Relaxed structures from a DFT study of the Al-terminated θ-CuAl2(110) / 8.2 C atoms per nm² / Al2-terminated θ-CuAl2(110) junction

They can include metastable forms and reference structures, such as a clean host or a free molecule. Learned potentials proposed many of the starting structures, and made any amorphous part.

The stack (Al70C5Cu38), relaxed in r2SCAN under constraints:
113
Lattice="8.357 0 0 -4.0471 7.3117 0 0 0 39" pbc="T T F"
Al 3.536 1.273 6.5
Al -0.599 3.71 6.5
Al 3.624 6.147 6.5
Cu 1.425 0.054 7.27
Cu -0.642 1.273 7.27
Cu 5.647 2.492 7.27
Cu 3.58 3.71 7.27
Cu 1.512 4.929 7.27
Cu -0.555 6.147 7.27
Al 5.603 0.054 8.041
Al 1.469 2.492 8.041
Al -2.666 4.929 8.041
Al 0 0 9.392
Al 2.85 0.109 9.392
Al 4.222 2.437 9.392
Al -1.285 2.546 9.392
Al 0.088 4.874 9.392
Al 2.937 4.983 9.392
Al 5.603 0.054 10.744
Al 1.469 2.492 10.744
Al -2.666 4.929 10.744
Cu 1.423 0.054 11.494
Cu -0.644 1.258 11.513
Cu 5.634 2.481 11.496
Cu 3.579 3.723 11.513
Cu 1.532 4.943 11.513
Cu -0.546 6.157 11.495
Al -0.601 3.705 12.112
Al 3.529 1.269 12.249
Al 3.627 6.167 12.329
Al 6.341 1.238 13.639
Al 0.773 1.296 13.649
Al 2.155 3.653 13.621
Al 5.022 3.752 13.591
Al -1.984 6.11 13.583
Al 0.87 6.216 13.61
Al -0.545 3.639 14.725
Al 3.51 1.303 14.91
Al 3.56 6.236 15.08
Cu 1.405 0.063 15.749
Cu 5.693 2.502 15.711
Cu 3.609 3.75 15.687
Cu 1.49 4.908 15.734
Cu -0.591 6.11 15.689
Cu -0.632 1.3 16.174
Al -2.671 4.928 16.22
Al 5.47 0.13 16.373
Al 1.591 2.436 16.533
Cu -0.536 3.793 17.168
Al -1.171 7.232 17.88
Al 1.037 5.443 18.045
Al 3.434 3.597 18.093
Al 6.241 1.969 18.208
C 4.856 0.146 18.448
Al 0.488 0.593 18.466
C 2.241 1.923 18.46
C -2.474 6.317 19.199
C 5.072 3.192 19.322
Al -1.539 4.498 19.343
C 2.456 4.939 19.367
Al 1.057 3.103 19.596
Al 3.866 1.519 19.679
Al 2.217 6.946 19.785
Al 4.405 5.094 20.008
Cu -0.54 1.302 20.65
Al -2.374 7.248 21.073
Al 5.698 2.611 21.284
Al 1.815 4.913 21.458
Cu -0.436 3.749 21.66
Cu 1.572 2.438 22.027
Cu 5.803 0.126 22.096
Cu 3.65 1.236 22.07
Cu -2.501 4.938 22.167
Cu 3.852 6.26 22.158
Al -0.365 6.125 22.736
Al 3.74 3.681 22.893
Al -0.485 1.351 23.078
Al 0.94 3.761 24.137
Al 2.283 1.284 24.201
Al 5.107 1.346 24.183
Al -1.846 3.686 24.198
Al 2.364 6.103 24.206
Al -3.115 6.245 24.243
Al -0.384 6.174 25.505
Al 3.75 3.752 25.565
Al -0.464 1.317 25.705
Cu 5.776 0.093 26.311
Cu 3.709 1.311 26.311
Cu 1.641 2.53 26.311
Cu -0.426 3.748 26.311
Cu -2.493 4.967 26.311
Cu 3.796 6.186 26.311
Al 1.598 0.093 27.082
Al 5.82 2.53 27.082
Al 1.685 4.967 27.082
Al 4.351 0.038 28.433
Al 7.201 0.147 28.433
Al 0.216 2.476 28.433
Al 3.066 2.584 28.433
Al 4.439 4.913 28.433
Al -1.068 5.021 28.433
Al 1.598 0.093 29.785
Al 5.82 2.53 29.785
Al 1.685 4.967 29.785
Cu 5.776 0.093 30.555
Cu 3.709 1.311 30.555
Cu 1.641 2.53 30.555
Cu -0.426 3.748 30.555
Cu -2.493 4.967 30.555
Cu 3.796 6.186 30.555
Al -0.47 1.311 31.325
Al 3.752 3.748 31.325
Al -0.382 6.186 31.325

The stack (Al70C5Cu38), relaxed in r2SCAN under constraints:
113
Lattice="8.357 0 0 -4.0471 7.3117 0 0 0 39" pbc="T T F"
Al 3.536 1.273 6.5
Al -0.599 3.71 6.5
Al 3.624 6.147 6.5
Cu 1.425 0.054 7.27
Cu -0.642 1.273 7.27
Cu 5.647 2.492 7.27
Cu 3.58 3.71 7.27
Cu 1.512 4.929 7.27
Cu -0.555 6.147 7.27
Al 5.603 0.054 8.041
Al 1.469 2.492 8.041
Al -2.666 4.929 8.041
Al 0 0 9.392
Al 2.85 0.109 9.392
Al 4.222 2.437 9.392
Al -1.285 2.546 9.392
Al 0.088 4.874 9.392
Al 2.937 4.983 9.392
Al 5.603 0.054 10.744
Al 1.469 2.492 10.744
Al -2.666 4.929 10.744
Cu 1.426 0.061 11.488
Cu -0.651 1.252 11.519
Cu 5.632 2.473 11.501
Cu 3.58 3.719 11.512
Cu 1.53 4.941 11.52
Cu -0.542 6.162 11.493
Al -0.608 3.703 12.099
Al 3.53 1.273 12.261
Al 3.636 6.159 12.321
Al 0.777 1.305 13.636
Al 2.177 3.648 13.627
Al 5.018 3.736 13.609
Al -1.995 6.093 13.564
Al 0.866 6.22 13.612
Al 6.343 1.244 13.677
Al -0.58 3.643 14.724
Al 3.549 1.32 14.92
Al 3.615 6.195 15.082
Cu 1.426 0.048 15.685
Cu 3.654 3.793 15.732
Cu 1.488 4.88 15.69
Cu -0.627 6.034 15.666
Cu 5.714 2.568 15.791
Cu -0.643 1.259 16.13
Al 5.472 0.08 16.333
Al 1.579 2.41 16.48
Al -2.726 5.089 16.82
Cu -0.555 3.697 17.17
Al -1.143 7.208 17.798
Al 1.037 5.342 17.992
Al 3.427 3.447 18.085
Al 6.245 1.838 18.226
C 4.85 0.032 18.424
Al 0.461 0.497 18.372
C 2.224 1.794 18.426
C -2.566 6.071 18.88
C 5.049 3.035 19.336
C 2.423 4.796 19.338
Al -1.545 4.333 19.389
Al 1.03 2.992 19.536
Al 3.846 1.382 19.676
Al 2.188 6.799 19.77
Al 4.369 4.933 19.963
Cu -0.529 1.134 20.588
Al -2.406 7.054 20.942
Al 5.693 2.42 21.282
Al 1.8 4.75 21.429
Cu -0.441 3.571 21.633
Cu 3.619 1.037 22.029
Cu 1.561 2.265 21.971
Cu -2.51 4.782 22.075
Cu 3.85 6.106 22.094
Cu 1.736 7.26 22.073
Al -0.39 5.947 22.688
Al 3.724 3.51 22.844
Al -0.503 1.187 23.032
Al 5.096 1.181 24.137
Al -1.861 3.524 24.124
Al 0.929 3.585 24.09
Al 2.259 1.096 24.15
Al 2.358 5.923 24.153
Al -3.13 6.054 24.187
Al 3.736 3.561 25.506
Al -0.4 5.983 25.456
Al -0.478 1.127 25.652
Cu 3.693 1.121 26.254
Cu 1.625 2.34 26.254
Cu -0.442 3.558 26.254
Cu -2.509 4.777 26.254
Cu 3.78 5.995 26.254
Cu 1.713 7.214 26.254
Al 5.804 2.34 27.025
Al 1.669 4.777 27.025
Al -2.466 7.214 27.025
Al 0.2 2.285 28.376
Al 3.05 2.394 28.376
Al 4.423 4.722 28.376
Al -1.085 4.831 28.376
Al 0.288 7.16 28.376
Al 3.138 7.268 28.376
Al 5.804 2.34 29.728
Al 1.669 4.777 29.728
Al -2.466 7.214 29.728
Cu 3.693 1.121 30.498
Cu 1.625 2.34 30.498
Cu -0.442 3.558 30.498
Cu -2.509 4.777 30.498
Cu 3.78 5.995 30.498
Cu 1.713 7.214 30.498
Al -0.486 1.121 31.269
Al 3.736 3.558 31.269
Al -0.398 5.995 31.269

The stack (Al70C5Cu38), relaxed in r2SCAN under constraints:
113
Lattice="8.357 0 0 -4.0471 7.3117 0 0 0 39" pbc="T T F"
Al 3.536 1.273 6.5
Al -0.599 3.71 6.5
Al 3.624 6.147 6.5
Cu 1.425 0.054 7.27
Cu -0.642 1.273 7.27
Cu 5.647 2.492 7.27
Cu 3.58 3.71 7.27
Cu 1.512 4.929 7.27
Cu -0.555 6.147 7.27
Al 5.603 0.054 8.041
Al 1.469 2.492 8.041
Al -2.666 4.929 8.041
Al 0 0 9.392
Al 2.85 0.109 9.392
Al 4.222 2.437 9.392
Al -1.285 2.546 9.392
Al 0.088 4.874 9.392
Al 2.937 4.983 9.392
Al 5.603 0.054 10.744
Al 1.469 2.492 10.744
Al -2.666 4.929 10.744
Cu 1.424 0.062 11.473
Cu -0.664 1.251 11.518
Cu 5.628 2.472 11.517
Cu 3.579 3.709 11.502
Cu 1.533 4.948 11.512
Cu -0.541 6.173 11.497
Al -0.599 3.71 12.083
Al 3.521 1.277 12.289
Al 3.641 6.146 12.297
Al 0.769 1.344 13.589
Al 2.167 3.688 13.625
Al 4.969 3.731 13.638
Al -2 6.084 13.555
Al 0.855 6.22 13.612
Al 6.331 1.263 13.692
Al -0.624 3.682 14.701
Al 3.509 1.349 14.976
Al 3.649 6.141 15.008
Cu 1.393 0.069 15.598
Cu 1.451 4.889 15.722
Cu -0.64 6.076 15.703
Cu 3.58 3.77 15.774
Cu 5.683 2.611 15.857
Cu -0.662 1.288 16.043
Al 5.563 0.093 16.154
Al 1.49 2.405 16.51
Al 5.546 5.067 16.855
Cu -0.58 3.773 17.093
Al 2.669 0.015 17.751
Al 0.891 5.45 18.015
Al 3.198 3.481 18.179
Al 6.342 2.345 18.38
Al 0.27 0.564 18.498
C 1.956 1.868 18.497
C -2.816 6.092 18.619
C 0.095 6.978 19.032
C 2.357 4.988 19.34
C 4.742 2.974 19.356
Al 0.672 3.132 19.478
Al 1.983 6.988 19.724
Al 3.522 1.412 19.806
Al 4.391 4.994 19.843
Al -1.245 5.701 19.925
Cu 7.599 1.332 20.648
Al 5.515 2.707 21.208
Al 1.685 4.958 21.343
Al 1.423 0.257 21.682
Cu -0.58 3.848 21.673
Cu -2.627 5.101 22.044
Cu 5.641 0.235 22.106
Cu 1.458 2.654 22.114
Cu 3.655 6.348 22.097
Cu 3.534 1.426 22.249
Al -0.438 6.223 22.823
Al 3.631 3.878 22.906
Al -0.703 1.533 23.078
Al 5.001 1.532 24.237
Al -1.982 3.891 24.168
Al 0.793 3.922 24.19
Al -3.308 6.335 24.23
Al 2.217 6.255 24.218
Al 2.082 1.391 24.267
Al 3.58 3.907 25.582
Al -0.55 6.31 25.551
Al -0.637 1.46 25.701
Cu 5.605 0.238 26.329
Cu 3.538 1.457 26.329
Cu 1.471 2.675 26.329
Cu -0.597 3.894 26.329
Cu -2.664 5.113 26.329
Cu 3.626 6.331 26.329
Al 1.427 0.238 27.1
Al 5.649 2.675 27.1
Al 1.514 5.113 27.1
Al 4.181 0.184 28.451
Al 7.03 0.292 28.451
Al 0.046 2.621 28.451
Al 2.896 2.73 28.451
Al 4.268 5.058 28.451
Al -1.239 5.167 28.451
Al 1.427 0.238 29.803
Al 5.649 2.675 29.803
Al 1.514 5.113 29.803
Cu 5.605 0.238 30.573
Cu 3.538 1.457 30.573
Cu 1.471 2.675 30.573
Cu -0.597 3.894 30.573
Cu -2.664 5.113 30.573
Cu 3.626 6.331 30.573
Al -0.64 1.457 31.343
Al 3.582 3.894 31.343
Al -0.553 6.331 31.343

The stack (Al70C5Cu38), relaxed in r2SCAN under constraints:
113
Lattice="8.357 0 0 -4.0471 7.3117 0 0 0 39" pbc="T T F"
Al 3.536 1.273 6.5
Al -0.599 3.71 6.5
Al 3.624 6.147 6.5
Cu 1.425 0.054 7.27
Cu -0.642 1.273 7.27
Cu 5.647 2.492 7.27
Cu 3.58 3.71 7.27
Cu 1.512 4.929 7.27
Cu -0.555 6.147 7.27
Al 5.603 0.054 8.041
Al 1.469 2.492 8.041
Al -2.666 4.929 8.041
Al 0 0 9.392
Al 2.85 0.109 9.392
Al 4.222 2.437 9.392
Al -1.285 2.546 9.392
Al 0.088 4.874 9.392
Al 2.937 4.983 9.392
Al 5.603 0.054 10.744
Al 1.469 2.492 10.744
Al -2.666 4.929 10.744
Cu 1.423 0.057 11.47
Cu -0.659 1.241 11.513
Cu 5.628 2.468 11.52
Cu 3.58 3.715 11.494
Cu 1.535 4.952 11.51
Cu -0.542 6.177 11.509
Al -0.599 3.708 12.05
Al 3.512 1.289 12.281
Al 3.65 6.14 12.327
Al 0.785 1.342 13.585
Al 2.201 3.653 13.616
Al 4.994 3.756 13.608
Al -2.011 6.088 13.574
Al 0.84 6.18 13.617
Al 6.353 1.27 13.678
Al -0.562 3.677 14.656
Al 3.501 1.266 14.979
Al 3.599 6.189 15.085
Cu 1.397 0.091 15.613
Cu 1.458 4.832 15.683
Cu -0.648 6.048 15.722
Cu 5.554 0.052 15.784
Cu 3.639 3.773 15.763
Cu -0.653 1.317 16.025
Al 5.661 2.569 16.087
Al 1.5 2.438 16.513
Al -2.805 5.215 16.913
Cu -0.591 3.844 17.072
Al 2.692 0.129 17.751
Al 0.953 5.707 17.864
Al 3.246 3.588 18.165
C 1.986 1.991 18.509
Al 0.304 0.707 18.552
C -2.81 6.222 18.67
Al 6.566 2.7 18.78
C 0.107 7.096 19.033
C 2.314 5.079 19.302
C 4.754 3.117 19.414
Al 0.835 3.363 19.487
Al 3.554 1.527 19.81
Al 1.969 7.087 19.764
Al 4.371 5.122 19.877
Al -1.22 5.847 19.948
Cu -0.745 1.439 20.691
Al 5.477 2.812 21.314
Al 1.679 5.089 21.392
Cu -0.593 3.954 21.62
Al 1.422 0.368 21.715
Cu 5.632 0.33 22.14
Cu 1.446 2.772 22.125
Cu -2.623 5.215 22.084
Cu 3.654 6.452 22.11
Cu 3.522 1.529 22.267
Al 3.609 3.993 22.943
Al -0.452 6.327 22.86
Al -0.707 1.644 23.11
Al -1.984 3.995 24.195
Al 0.794 4.025 24.218
Al 2.22 6.362 24.246
Al 2.082 1.504 24.287
Al 4.997 1.634 24.259
Al -3.307 6.447 24.254
Al 3.587 4.012 25.611
Al -0.544 6.414 25.584
Al -0.628 1.564 25.726
Cu 5.613 0.342 26.352
Cu 3.546 1.56 26.352
Cu 1.478 2.779 26.352
Cu -0.589 3.997 26.352
Cu -2.656 5.216 26.352
Cu 3.633 6.435 26.352
Al 1.434 0.342 27.123
Al 5.657 2.779 27.123
Al 1.522 5.216 27.123
Al 4.188 0.287 28.474
Al 7.038 0.396 28.474
Al 0.053 2.724 28.474
Al 2.903 2.833 28.474
Al 4.276 5.162 28.474
Al -1.232 5.27 28.474
Al 1.434 0.342 29.826
Al 5.657 2.779 29.826
Al 1.522 5.216 29.826
Cu 5.613 0.342 30.596
Cu 3.546 1.56 30.596
Cu 1.478 2.779 30.596
Cu -0.589 3.997 30.596
Cu -2.656 5.216 30.596
Cu 3.633 6.435 30.596
Al -0.633 1.56 31.367
Al 3.589 3.997 31.367
Al -0.545 6.435 31.367

The stack (Al70C5Cu38), relaxed in r2SCAN under constraints:
113
Lattice="8.357 0 0 -4.0471 7.3117 0 0 0 39" pbc="T T F"
Al 3.536 1.273 6.5
Al -0.599 3.71 6.5
Al 3.624 6.147 6.5
Cu 1.425 0.054 7.27
Cu -0.642 1.273 7.27
Cu 5.647 2.492 7.27
Cu 3.58 3.71 7.27
Cu 1.512 4.929 7.27
Cu -0.555 6.147 7.27
Al 5.603 0.054 8.041
Al 1.469 2.492 8.041
Al -2.666 4.929 8.041
Al 0 0 9.392
Al 2.85 0.109 9.392
Al 4.222 2.437 9.392
Al -1.285 2.546 9.392
Al 0.088 4.874 9.392
Al 2.937 4.983 9.392
Al 5.603 0.054 10.744
Al 1.469 2.492 10.744
Al -2.666 4.929 10.744
Cu 1.416 0.055 11.48
Cu -0.653 1.256 11.525
Cu 5.643 2.473 11.492
Cu 3.577 3.711 11.478
Cu 1.516 4.951 11.514
Cu -0.55 6.166 11.511
Al 3.526 1.276 12.221
Al -0.601 3.714 12.163
Al 3.628 6.139 12.276
Al 5.033 3.783 13.547
Al 0.746 1.297 13.625
Al 2.102 3.641 13.565
Al -1.956 6.127 13.597
Al 6.3 1.241 13.66
Al 0.864 6.177 13.656
Al -0.621 3.703 14.819
Al 3.518 1.309 14.867
Al 3.642 6.178 14.955
Cu 3.578 3.743 15.541
Cu 1.418 0.058 15.665
Cu 5.657 2.567 15.721
Cu 1.492 4.885 15.822
Cu -0.589 6.125 15.82
Cu -0.644 1.279 15.961
Al 5.577 0.089 16.231
Al 1.529 2.457 16.477
Al 5.566 5.031 16.608
Cu -0.695 3.472 17.309
Al 2.581 0.355 17.726
Al 2.893 4.381 17.885
Al 4.824 2.739 18.009
Al 0.327 5.513 18.095
C 2.607 2.349 18.292
Al 7.194 1.248 18.516
C 4.806 4.74 18.45
C 5.419 1.519 19.431
Al 0.959 3.002 19.415
C 1.889 5.22 19.387
C -0.885 6.689 19.361
Al -1.864 4.822 19.493
Al 3.845 6.004 19.654
Al 3.433 1.548 19.919
Al 1.06 6.92 20.116
Cu 0.093 0.874 20.668
Al 6.232 2.108 21.191
Al -1.817 6.876 21.279
Al 2.169 4.615 21.39
Cu 2.154 2.07 21.938
Cu 0.071 3.249 21.906
Cu -1.98 4.487 22
Cu 4.341 5.822 22.068
Cu 4.21 0.849 22.282
Cu 2.284 7.04 22.256
Al 4.254 3.348 22.767
Al 0.124 5.68 22.873
Al 0.062 0.915 23.086
Al 1.495 3.322 24.15
Al -1.292 3.337 24.172
Al 2.883 5.67 24.231
Al -2.632 5.772 24.18
Al 2.746 0.82 24.257
Al 5.668 1.013 24.29
Al 4.247 3.336 25.525
Al 0.119 5.763 25.562
Al 0.036 0.904 25.71
Cu 4.21 0.897 26.324
Cu 2.142 2.116 26.324
Cu 0.075 3.334 26.324
Cu -1.992 4.553 26.324
Cu 4.297 5.772 26.324
Cu 2.23 6.99 26.324
Al 6.321 2.116 27.095
Al 2.186 4.553 27.095
Al -1.949 6.99 27.095
Al 0.717 2.061 28.446
Al 3.567 2.17 28.446
Al 4.94 4.499 28.446
Al -0.567 4.607 28.446
Al 0.805 6.936 28.446
Al 3.655 7.045 28.446
Al 6.321 2.116 29.798
Al 2.186 4.553 29.798
Al -1.949 6.99 29.798
Cu 4.21 0.897 30.568
Cu 2.142 2.116 30.568
Cu 0.075 3.334 30.568
Cu -1.992 4.553 30.568
Cu 4.297 5.772 30.568
Cu 2.23 6.99 30.568
Al 0.031 0.897 31.338
Al 4.254 3.334 31.338
Al 0.119 5.772 31.338

The stack (Al70C5Cu38), relaxed in r2SCAN under constraints:
113
Lattice="8.357 0 0 -4.0471 7.3117 0 0 0 39" pbc="T T F"
Al 3.536 1.273 6.5
Al -0.599 3.71 6.5
Al 3.624 6.147 6.5
Cu 1.425 0.054 7.27
Cu -0.642 1.273 7.27
Cu 5.647 2.492 7.27
Cu 3.58 3.71 7.27
Cu 1.512 4.929 7.27
Cu -0.555 6.147 7.27
Al 5.603 0.054 8.041
Al 1.469 2.492 8.041
Al -2.666 4.929 8.041
Al 0 0 9.392
Al 2.85 0.109 9.392
Al 4.222 2.437 9.392
Al -1.285 2.546 9.392
Al 0.088 4.874 9.392
Al 2.937 4.983 9.392
Al 5.603 0.054 10.744
Al 1.469 2.492 10.744
Al -2.666 4.929 10.744
Cu 1.428 0.058 11.506
Cu -0.652 1.261 11.509
Cu 5.637 2.473 11.51
Cu 3.576 3.706 11.499
Cu 1.513 4.954 11.495
Cu -0.552 6.164 11.502
Al -0.606 3.712 12.156
Al 3.631 6.149 12.246
Al 3.529 1.273 12.29
Al 2.079 3.654 13.549
Al 0.752 1.29 13.629
Al 5.061 3.795 13.566
Al -1.966 6.159 13.649
Al 6.284 1.249 13.671
Al 0.843 6.209 13.65
Al -0.665 3.796 14.834
Al 3.599 6.189 14.908
Al 3.496 1.245 14.998
Cu 3.562 3.745 15.501
Cu 1.464 4.892 15.719
Cu 1.318 0.041 15.822
Cu -0.607 1.443 15.774
Cu 5.621 2.539 15.813
Cu -0.616 6.143 15.85
Al 5.591 0.033 16.388
Al 1.585 2.514 16.548
Al -2.754 4.992 16.653
Cu -0.406 3.88 17.339
Al 4.256 2.965 17.846
Al 2.663 0.196 17.874
Al 2.38 5.146 18.037
Al 6.743 1.841 18.244
C 2.397 7.15 18.162
C 2.508 2.178 18.288
C 4.384 4.904 18.285
Al 4.348 6.882 18.406
Al 0.895 2.681 19.295
C 5.272 2.282 19.534
C -0.587 6.931 19.594
Al -0.431 4.976 19.712
Al 5.402 0.003 19.795
Al 3.415 1.674 19.973
Al 5.081 4.267 19.997
Cu 0.044 0.831 20.629
Al 2.222 4.609 21.182
Al -1.841 6.942 21.2
Al 6.307 2.138 21.289
Cu 0.142 3.304 21.796
Cu 4.377 5.804 21.92
Cu 2.185 2.087 22.024
Cu -1.877 4.577 21.97
Cu 2.317 7.024 22.037
Cu 4.272 0.898 22.282
Al 4.281 3.388 22.802
Al 0.229 5.734 22.825
Al 0.101 0.9 23.02
Al -1.239 3.35 24.102
Al 1.544 3.388 24.098
Al 2.942 5.72 24.12
Al -2.602 5.77 24.124
Al 2.765 0.812 24.21
Al 5.773 0.994 24.212
Al 4.3 3.352 25.499
Al 0.171 5.762 25.501
Al 0.084 0.904 25.644
Cu 4.259 0.904 26.256
Cu 2.192 2.123 26.256
Cu 0.124 3.341 26.256
Cu -1.943 4.56 26.256
Cu 4.347 5.779 26.256
Cu 2.279 6.997 26.256
Al 6.37 2.123 27.027
Al 2.235 4.56 27.027
Al -1.899 6.997 27.027
Al 0.767 2.068 28.378
Al 3.616 2.177 28.378
Al 4.989 4.506 28.378
Al -0.518 4.614 28.378
Al 0.854 6.943 28.378
Al 3.704 7.052 28.378
Al 6.37 2.123 29.729
Al 2.235 4.56 29.729
Al -1.899 6.997 29.729
Cu 4.259 0.904 30.5
Cu 2.192 2.123 30.5
Cu 0.124 3.341 30.5
Cu -1.943 4.56 30.5
Cu 4.347 5.779 30.5
Cu 2.279 6.997 30.5
Al 0.08 0.904 31.27
Al 4.303 3.341 31.27
Al 0.168 5.779 31.27

The stack (Al70C5Cu38), relaxed in r2SCAN under constraints:
113
Lattice="8.357 0 0 -4.0471 7.3117 0 0 0 39" pbc="T T F"
Al 3.536 1.273 6.5
Al -0.599 3.71 6.5
Al 3.624 6.147 6.5
Cu 1.425 0.054 7.27
Cu -0.642 1.273 7.27
Cu 5.647 2.492 7.27
Cu 3.58 3.71 7.27
Cu 1.512 4.929 7.27
Cu -0.555 6.147 7.27
Al 5.603 0.054 8.041
Al 1.469 2.492 8.041
Al -2.666 4.929 8.041
Al 0 0 9.392
Al 2.85 0.109 9.392
Al 4.222 2.437 9.392
Al -1.285 2.546 9.392
Al 0.088 4.874 9.392
Al 2.937 4.983 9.392
Al 5.603 0.054 10.744
Al 1.469 2.492 10.744
Al -2.666 4.929 10.744
Cu 1.433 0.062 11.505
Cu -0.653 1.257 11.5
Cu 5.632 2.477 11.5
Cu 3.576 3.705 11.509
Cu 1.521 4.944 11.497
Cu -0.548 6.168 11.505
Al -0.604 3.712 12.106
Al 3.627 6.147 12.246
Al 3.532 1.276 12.314
Al 6.273 1.244 13.64
Al 0.77 1.327 13.606
Al 2.16 3.669 13.604
Al 4.994 3.771 13.603
Al -1.977 6.111 13.618
Al 0.857 6.202 13.636
Al -0.679 3.775 14.734
Al 3.59 6.223 14.916
Al 3.55 1.274 15.034
Cu 1.362 0.032 15.714
Cu -0.627 1.394 15.73
Cu 3.593 3.878 15.731
Cu 1.414 4.857 15.683
Cu 5.642 2.539 15.785
Cu -0.586 6.139 15.832
Al 5.654 0.005 16.484
Al 1.532 2.465 16.543
Al -2.724 5.045 16.788
Cu -0.657 3.619 17.153
Al 4.258 2.704 17.761
Al 2.58 0.076 17.88
Al 2.388 5.011 17.925
C 2.483 2.029 18.248
C 2.509 7.012 18.268
Al 6.842 1.677 18.474
Al 4.368 6.683 18.884
Al 1.003 2.678 19.351
Al -0.635 4.939 19.379
C 5.237 2.37 19.453
C 1.333 4.6 19.563
C -0.631 6.889 19.598
Al 1.325 6.623 19.839
Al 3.5 1.532 19.94
Al 5.173 4.3 19.893
Cu 0.056 0.929 20.763
Al 6.206 2.056 21.219
Al -1.818 6.846 21.22
Al 2.198 4.458 21.347
Cu 4.353 5.741 21.801
Cu 2.186 1.989 22.036
Cu -1.897 4.476 22.021
Cu 0.061 3.116 22.096
Cu 2.305 6.97 22.115
Cu 4.266 0.797 22.307
Al 4.286 3.312 22.794
Al 0.186 5.634 22.913
Al 0.112 0.736 23.128
Al -1.313 3.261 24.216
Al 1.54 3.307 24.171
Al -2.64 5.684 24.153
Al 2.92 5.656 24.173
Al 2.762 0.733 24.258
Al 5.728 0.894 24.279
Al 4.266 3.29 25.523
Al 0.131 5.709 25.59
Al 0.046 0.84 25.745
Cu 4.223 0.841 26.33
Cu 2.156 2.06 26.33
Cu 0.089 3.278 26.33
Cu -1.979 4.497 26.33
Cu 4.311 5.716 26.33
Cu 2.244 6.934 26.33
Al 6.335 2.06 27.1
Al 2.2 4.497 27.1
Al -1.935 6.934 27.1
Al 0.731 2.006 28.451
Al 3.581 2.114 28.451
Al 4.954 4.443 28.451
Al -0.554 4.551 28.451
Al 0.819 6.88 28.451
Al 3.669 6.989 28.451
Al 6.335 2.06 29.803
Al 2.2 4.497 29.803
Al -1.935 6.934 29.803
Cu 4.223 0.841 30.573
Cu 2.156 2.06 30.573
Cu 0.089 3.278 30.573
Cu -1.979 4.497 30.573
Cu 4.311 5.716 30.573
Cu 2.244 6.934 30.573
Al 0.045 0.841 31.344
Al 4.267 3.278 31.344
Al 0.133 5.716 31.344

The stack (Al72C5Cu39), relaxed in r2SCAN under constraints:
116
Lattice="8.357 0 0 -4.0471 7.3117 0 0 0 39" pbc="T T F"
Al 3.536 1.273 6.5
Al -0.599 3.71 6.5
Al 3.624 6.147 6.5
Cu 1.425 0.054 7.27
Cu -0.642 1.273 7.27
Cu 5.647 2.492 7.27
Cu 3.58 3.71 7.27
Cu 1.512 4.929 7.27
Cu -0.555 6.147 7.27
Al 5.603 0.054 8.041
Al 1.469 2.492 8.041
Al -2.666 4.929 8.041
Al 0 0 9.392
Al 2.85 0.109 9.392
Al 4.222 2.437 9.392
Al -1.285 2.546 9.392
Al 0.088 4.874 9.392
Al 2.937 4.983 9.392
Al 5.603 0.054 10.744
Al 1.469 2.492 10.744
Al -2.666 4.929 10.744
Cu 1.433 0.064 11.494
Cu -0.65 1.286 11.517
Cu 5.641 2.494 11.548
Cu 3.581 3.704 11.486
Cu 1.509 4.938 11.497
Cu -0.565 6.142 11.524
Al 3.635 6.155 12.035
Al 3.521 1.273 12.181
Al -0.594 3.708 12.187
Al 0.761 1.346 13.638
Al 2.102 3.654 13.58
Al 4.97 3.738 13.634
Al 0.839 6.217 13.612
Al 6.35 1.349 13.701
Al -1.968 6.22 13.66
Al 3.593 6.115 14.587
Al 3.514 1.35 14.803
Al -0.706 3.848 14.823
Cu 3.519 3.759 15.643
Cu 1.447 4.889 15.709
Cu 5.764 0.019 15.789
Cu 5.592 4.993 15.777
Cu -0.531 6.25 15.82
Cu 1.412 0.22 15.936
Cu 5.479 2.479 16.137
Al -0.671 1.485 16.232
Al 1.641 2.637 16.712
Al 3.789 6.272 17.159
Al 3.763 0.873 17.441
Cu -0.504 3.855 17.408
Al -1.854 5.863 17.818
Al 1.188 5.784 18.021
Al 3.789 3.676 18.11
Al 6.16 1.891 18.57
C 2.382 2.144 18.58
C 3.079 5.452 18.823
Al 0.987 0.663 18.907
C 4.857 0.237 19.04
C 5.086 3.236 19.697
Al 1.119 3.357 19.666
C -2.122 6.223 19.768
Al -1.436 4.155 19.878
Al 3.709 1.801 20.028
Al 2.517 6.953 20.055
Al 4.497 5.107 20.249
Al -0.198 6.535 20.531
Cu -0.448 1.577 20.753
Al -2.611 7.25 21.608
Al 5.634 2.526 21.702
Al 1.538 4.904 21.862
Cu 1.514 2.443 22.169
Cu 3.549 1.142 22.339
Cu -0.613 3.683 22.282
Cu 5.675 0.051 22.389
Cu 3.653 6.105 22.378
Cu -2.691 4.867 22.57
Al 3.574 3.598 23.204
Al -0.57 1.253 23.285
Al -0.586 6.084 23.29
Al 0.827 3.696 24.447
Al 2.156 1.237 24.469
Al 4.96 1.251 24.502
Al 6.361 3.577 24.547
Al 2.226 6.047 24.512
Al -3.29 6.229 24.554
Al -0.617 1.245 25.943
Al 3.595 3.676 25.877
Al -0.529 6.117 25.919
Cu 5.624 0.023 26.618
Cu 3.557 1.242 26.618
Cu 1.489 2.46 26.618
Cu -0.578 3.679 26.618
Cu -2.645 4.898 26.618
Cu 3.644 6.116 26.618
Al 1.446 0.023 27.388
Al 5.668 2.46 27.388
Al 1.533 4.898 27.388
Al 7.049 0.077 28.74
Al 0.065 2.406 28.74
Al 2.914 2.515 28.74
Al 4.287 4.843 28.74
Al -1.22 4.952 28.74
Al 0.152 7.28 28.74
Al 1.446 0.023 30.091
Al 5.668 2.46 30.091
Al 1.533 4.898 30.091
Cu 5.624 0.023 30.861
Cu 3.557 1.242 30.861
Cu 1.489 2.46 30.861
Cu -0.578 3.679 30.861
Cu -2.645 4.898 30.861
Cu 3.644 6.116 30.861
Al -0.622 1.242 31.632
Al 3.601 3.679 31.632
Al -0.534 6.116 31.632
